Relaxed crystal structures

SrNiGa3 (I4mm), relaxed in r2SCAN:
{"group": "I4mm", "cell": {"a": 4.313, "c": 10.293}, "sites": [["Sr", "2a", 0, 0, 0], ["Ni", "2a", 0, 0, 0.6361], ["Ga", "2a", 0, 0, 0.4028], ["Ga", "4b", 0, 0.5, 0.2419]]}

CaNiGa (P4/nmm), relaxed in r2SCAN:
{"group": "P4/nmm", "origin": 2, "cell": {"a": 4.231, "c": 6.658}, "sites": [["Ni", "2a", 0.75, 0.25, 0], ["Ga", "2c", 0.25, 0.25, 0.1739], ["Ca", "2c", 0.25, 0.25, 0.685]]}

MgNiGa (P4/nmm), relaxed in r2SCAN:
{"group": "P4/nmm", "origin": 2, "cell": {"a": 3.938, "c": 6.106}, "sites": [["Ni", "2a", 0.75, 0.25, 0], ["Ga", "2c", 0.25, 0.25, 0.224], ["Mg", "2c", 0.25, 0.25, 0.6857]]}

CaYNi2Ga2 (P4mm), relaxed in r2SCAN:
{"group": "P4mm", "cell": {"a": 4.2, "c": 6.549}, "sites": [["Ni", "2c", 0.5, 0, 0], ["Ga", "1a", 0, 0, 0.1828], ["Ga", "1b", 0.5, 0.5, 0.808], ["Ca", "1a", 0, 0, 0.677], ["Y", "1b", 0.5, 0.5, 0.3031]]}

CaYNi2Ga2 (P4mm), relaxed in PBEsol:
{"group": "P4mm", "cell": {"a": 4.157, "c": 6.512}, "sites": [["Ni", "2c", 0.5, 0, 0], ["Ga", "1a", 0, 0, 0.1855], ["Ga", "1b", 0.5, 0.5, 0.8053], ["Ca", "1a", 0, 0, 0.6753], ["Y", "1b", 0.5, 0.5, 0.3054]]}

LaNiGa (P4/nmm), relaxed in PBEsol:
{"group": "P4/nmm", "origin": 2, "cell": {"a": 4.221, "c": 6.906}, "sites": [["Ni", "2a", 0.75, 0.25, 0], ["Ga", "2c", 0.25, 0.25, 0.1755], ["La", "2c", 0.25, 0.25, 0.6887]]}

CaSmNi2Ga2 (P4mm), relaxed in r2SCAN:
{"group": "P4mm", "cell": {"a": 4.195, "c": 6.683}, "sites": [["Ni", "2c", 0.5, 0, 0], ["Ga", "1a", 0, 0, 0.1833], ["Ga", "1b", 0.5, 0.5, 0.811], ["Ca", "1a", 0, 0, 0.6816], ["Sm", "1b", 0.5, 0.5, 0.3128]]}

NdNiGa (P4/nmm), relaxed in r2SCAN:
{"group": "P4/nmm", "origin": 2, "cell": {"a": 4.215, "c": 6.825}, "sites": [["Ni", "2a", 0.75, 0.25, 0], ["Ga", "2c", 0.25, 0.25, 0.1823], ["Nd", "2c", 0.25, 0.25, 0.6895]]}

Y2NiGa (Amm2), relaxed in PBEsol:
{"group": "Amm2", "cell": {"a": 4.282, "b": 3.693, "c": 10.729}, "sites": [["Y", "2a", 0, 0, 0.14], ["Ni", "2a", 0, 0, 0.4362], ["Y", "2b", 0.5, 0, 0.858], ["Ga", "2b", 0.5, 0, 0.5702]]}

Li2NiGa (F-43m), relaxed in PBEsol:
{"group": "F-43m", "cell": {"a": 5.8}, "sites": [["Ga", "4a", 0, 0, 0], ["Li", "4b", 0.5, 0.5, 0.5], ["Ni", "4c", 0.25, 0.25, 0.25], ["Li", "4d", 0.75, 0.75, 0.75]]}

Li2Ni2Ga3 (R-3m), relaxed in r2SCAN:
{"group": "R-3m", "cell": {"a": 4.052, "c": 18.636}, "sites": [["Ga", "3a", 0, 0, 0], ["Li", "6c", 0, 0, 0.1466], ["Ni", "6c", 0, 0, 0.288], ["Ga", "6c", 0, 0, 0.4222]]}

Li2Ni2Ga2Si (R-3m), relaxed in PBEsol:
{"group": "R-3m", "cell": {"a": 3.967, "c": 18.444}, "sites": [["Si", "3a", 0, 0, 0], ["Li", "6c", 0, 0, 0.1475], ["Ni", "6c", 0, 0, 0.2906], ["Ga", "6c", 0, 0, 0.4254]]}

Li3Ni2Ga3 (R-3m), relaxed in r2SCAN:
{"group": "R-3m", "cell": {"a": 4.085, "c": 21.282}, "sites": [["Ga", "3a", 0, 0, 0], ["Li", "6c", 0, 0, 0.1219], ["Ga", "6c", 0, 0, 0.2542], ["Ni", "6c", 0, 0, 0.371], ["Li", "3b", 0, 0, 0.5]]}

Li2Ni2Ga3 (R-3m), relaxed in r2SCAN:
{"group": "R-3m", "cell": {"a": 4.039, "c": 21.707}, "sites": [["Ga", "3a", 0, 0, 0], ["Li", "6c", 0, 0, 0.1286], ["Ga", "6c", 0, 0, 0.2605], ["Ni", "6c", 0, 0, 0.3742]]}

NaLiNi2Ga3 (R3m), relaxed in r2SCAN:
{"group": "R3m", "cell": {"a": 4.086, "c": 22.166}, "sites": [["Ga", "3a", 0, 0, 0], ["Na", "3a", 0, 0, 0.1434], ["Ni", "3a", 0, 0, 0.2871], ["Ga", "3a", 0, 0, 0.3991], ["Ga", "3a", 0, 0, 0.5927], ["Ni", "3a", 0, 0, 0.7043], ["Li", "3a", 0, 0, 0.8807]]}

Li2Ni2Ga2Ge (R3m), relaxed in r2SCAN:
{"group": "R3m", "cell": {"a": 4.054, "c": 18.696}, "sites": [["Ga", "3a", 0, 0, 0], ["Li", "3a", 0, 0, 0.1488], ["Ni", "3a", 0, 0, 0.2903], ["Ge", "3a", 0, 0, 0.4259], ["Ga", "3a", 0, 0, 0.583], ["Ni", "3a", 0, 0, 0.7197], ["Li", "3a", 0, 0, 0.8566]]}

Li2Ni2Ga2Al (R-3m), relaxed in r2SCAN:
{"group": "R-3m", "cell": {"a": 4.051, "c": 18.53}, "sites": [["Al", "3a", 0, 0, 0], ["Li", "6c", 0, 0, 0.1485], ["Ni", "6c", 0, 0, 0.2897], ["Ga", "6c", 0, 0, 0.422]]}

Li2Ni2Ga3 (R3m), relaxed in r2SCAN:
{"group": "R3m", "cell": {"a": 4.105, "c": 18.014}, "sites": [["Ga", "3a", 0, 0, 0], ["Ni", "3a", 0, 0, 0.1344], ["Li", "3a", 0, 0, 0.2779], ["Ga", "3a", 0, 0, 0.4232], ["Ga", "3a", 0, 0, 0.5629], ["Ni", "3a", 0, 0, 0.6988], ["Li", "3a", 0, 0, 0.84]]}

Li2Ni2Ga3 (Cmmm), relaxed in r2SCAN:
{"group": "Cmmm", "cell": {"a": 4.989, "b": 8.392, "c": 4.329}, "sites": [["Ni", "4e", 0.25, 0.25, 0], ["Ga", "2b", 0.5, 0, 0], ["Ga", "4j", 0, 0.3071, 0.5], ["Li", "4k", 0, 0, 0.2467]]}

Li2Ni2Ga3 (C2/m), relaxed in r2SCAN:
{"group": "C2/m", "cell": {"a": 5.082, "b": 8.432, "c": 4.28, "beta": 95.01}, "sites": [["Ni", "4e", 0.25, 0.25, 0], ["Ga", "2b", 0, 0.5, 0], ["Ga", "4h", 0, 0.3017, 0.5], ["Li", "4i", 0.0645, 0, 0.2549]]}
